Relaxed structures: Fm-3m TaC(100) on Fd-3m LaMg2(100)

4 cells of TaC(100) on 1 of LaMg2(100), with [01-1] along [011]; the film is strained by −1.7% and −1.7% in the plane and +0.6% along its normal. The learned potential PET-MAD placed the film on the substrate, for up to three pairs of terminations. DFT then relaxed up to 6 Å on each side of the interface, with the rest of the substrate held and the rest of the film rigid, and the same atoms of each slab alone.

The strained slab of Fm-3m TaC(100) alone (24 C and 24 Ta atoms), relaxed in r2SCAN+rVV10:
48
Lattice="6.1934 0 0 0 6.1934 0 0 0 25.6" pbc="T T F"
C 0.01 1.541 7.107
C 3.107 1.541 7.107
C 0.01 4.638 7.107
C 3.107 4.638 7.107
Ta 1.559 3.089 7.33
Ta 4.655 3.09 7.33
Ta 1.558 6.186 7.33
Ta 4.655 6.186 7.33
C 1.558 3.09 9.409
C 4.655 3.09 9.409
C 1.559 6.186 9.409
C 4.655 6.186 9.409
Ta 0.01 1.541 9.471
Ta 3.107 1.541 9.471
Ta 0.01 4.638 9.471
Ta 3.107 4.638 9.471
Ta 1.558 3.09 11.63
Ta 4.655 3.09 11.63
Ta 1.559 6.186 11.631
Ta 4.655 6.187 11.63
C 0.01 1.541 11.7
C 3.107 1.541 11.7
C 0.01 4.638 11.7
C 3.107 4.638 11.7
Ta 0.01 1.541 13.918
Ta 3.107 1.541 13.918
C 1.558 3.09 13.918
C 4.655 3.09 13.918
Ta 0.01 4.638 13.918
Ta 3.107 4.638 13.918
C 1.558 6.186 13.918
C 4.655 6.186 13.918
Ta 1.558 3.091 16.098
Ta 4.655 3.091 16.098
Ta 1.558 6.187 16.098
Ta 4.655 6.187 16.098
C 0.01 1.543 16.178
C 3.107 1.543 16.178
C 0.01 4.64 16.178
C 3.107 4.64 16.178
Ta 0.014 1.546 18.247
Ta 3.111 1.546 18.247
Ta 0.014 4.643 18.247
Ta 3.111 4.643 18.247
C 1.562 3.094 18.485
C 4.659 3.094 18.485
C 1.562 6.191 18.485
C 4.659 6.191 18.485

The interface (24 C, 6 La, 12 Mg and 24 Ta atoms), relaxed in r2SCAN+rVV10:
66
Lattice="6.1934 0 0 0 6.1934 0 0 0 38.4" pbc="T T F"
Mg 1.531 0.002 6.937
Mg 4.656 6.193 6.939
La 6.184 3.093 7.981
Mg 3.096 1.57 8.989
Mg 3.092 4.625 8.987
La 6.188 0.003 9.957
Mg 1.549 3.096 11.161
Mg 4.645 3.099 11.157
La 3.097 0 12.221
Mg 0 1.548 13.316
Mg 0 4.645 13.316
La 3.096 3.06 14.581
Mg 1.644 6.177 15.348
Mg 4.551 6.177 15.349
La 0.003 3.241 16.8
La 0.003 0.501 17.954
Mg 3.1 1.571 17.98
Mg 3.1 4.639 17.96
C 0.003 4.371 20.176
C 3.1 1.27 20.332
C 3.1 4.353 20.288
C 0.003 1.246 20.354
Ta 1.54 2.817 20.43
Ta 4.66 2.817 20.43
Ta 1.586 5.884 20.518
Ta 4.614 5.884 20.518
Ta 0.003 1.26 22.605
Ta 3.1 1.273 22.622
C 1.547 2.806 22.581
C 4.654 2.806 22.582
Ta 3.1 4.341 22.638
Ta 0.004 4.359 22.629
C 1.552 5.908 22.621
C 4.648 5.907 22.621
Ta 1.551 2.81 24.822
Ta 4.65 2.81 24.822
Ta 1.554 5.898 24.817
Ta 4.647 5.898 24.817
C 0.004 1.26 24.872
C 3.1 1.262 24.872
C 0.004 4.352 24.868
C 3.101 4.352 24.87
Ta 0.004 1.257 27.092
Ta 3.101 1.257 27.092
C 1.552 2.806 27.092
C 4.649 2.806 27.092
Ta 0.004 4.354 27.092
Ta 3.101 4.354 27.092
C 1.552 5.902 27.092
C 4.649 5.902 27.092
Ta 1.552 2.807 29.272
Ta 4.649 2.807 29.272
Ta 1.552 5.904 29.272
Ta 4.649 5.904 29.272
C 0.004 1.259 29.351
C 3.1 1.259 29.351
C 0.004 4.356 29.351
C 3.1 4.356 29.351
Ta 0.008 1.263 31.42
Ta 3.105 1.263 31.42
Ta 0.008 4.359 31.42
Ta 3.105 4.359 31.42
C 1.556 2.81 31.659
C 4.653 2.81 31.659
C 1.556 5.907 31.659
C 4.653 5.907 31.659

The interface (24 C, 6 La, 12 Mg and 24 Ta atoms), relaxed in r2SCAN+rVV10:
66
Lattice="6.1934 0 0 0 6.1934 0 0 0 40.32" pbc="T T F"
Mg 4.965 6.186 7.349
La 0.02 3.088 8.362
Mg 3.111 1.541 9.271
Mg 3.111 4.647 9.271
La 6.163 0.003 10.333
Mg 1.559 3.096 11.467
Mg 4.645 3.097 11.473
La 3.091 6.192 12.587
Mg 0 1.548 13.621
Mg 0 4.645 13.621
La 3.1 3.091 14.846
Mg 1.611 6.188 15.87
Mg 4.655 6.189 15.858
La 0.067 3.093 16.621
Mg 3.117 1.572 18.171
Mg 3.122 4.594 18.165
La 6.161 6.17 19.105
Mg 5.337 3.073 19.657
C 2.268 6.169 21.61
C 2.291 3.072 21.714
C 5.398 6.168 21.665
Ta 3.814 1.511 21.84
C 5.38 3.072 21.8
Ta 3.814 4.634 21.841
Ta 0.764 1.547 21.903
Ta 0.764 4.596 21.904
C 0.737 1.523 23.999
C 3.839 1.52 23.967
Ta 5.372 3.072 24.02
C 0.737 4.621 23.999
C 3.838 4.624 23.967
Ta 2.289 6.169 24.044
Ta 5.382 6.169 23.999
Ta 2.301 3.072 24.057
Ta 0.742 1.522 26.209
Ta 3.834 1.521 26.21
Ta 0.743 4.621 26.209
Ta 3.833 4.622 26.21
C 2.288 3.072 26.277
C 5.382 3.072 26.273
C 2.288 6.169 26.269
C 5.385 6.168 26.263
C 0.74 1.524 28.487
C 3.837 1.524 28.487
Ta 2.289 3.072 28.487
Ta 5.385 3.072 28.487
C 0.74 4.621 28.487
C 3.837 4.621 28.487
Ta 2.289 6.169 28.487
Ta 5.385 6.169 28.487
Ta 0.74 1.525 30.667
Ta 3.837 1.525 30.667
C 2.288 3.074 30.746
C 5.385 3.074 30.746
Ta 0.74 4.622 30.667
Ta 3.837 4.622 30.667
C 2.288 6.171 30.746
C 5.385 6.171 30.746
Ta 2.293 3.078 32.815
Ta 5.39 3.078 32.815
Ta 2.293 6.174 32.815
Ta 5.39 6.174 32.815
C 0.744 1.528 33.054
C 3.841 1.528 33.054
C 0.744 4.625 33.054
C 3.841 4.625 33.054
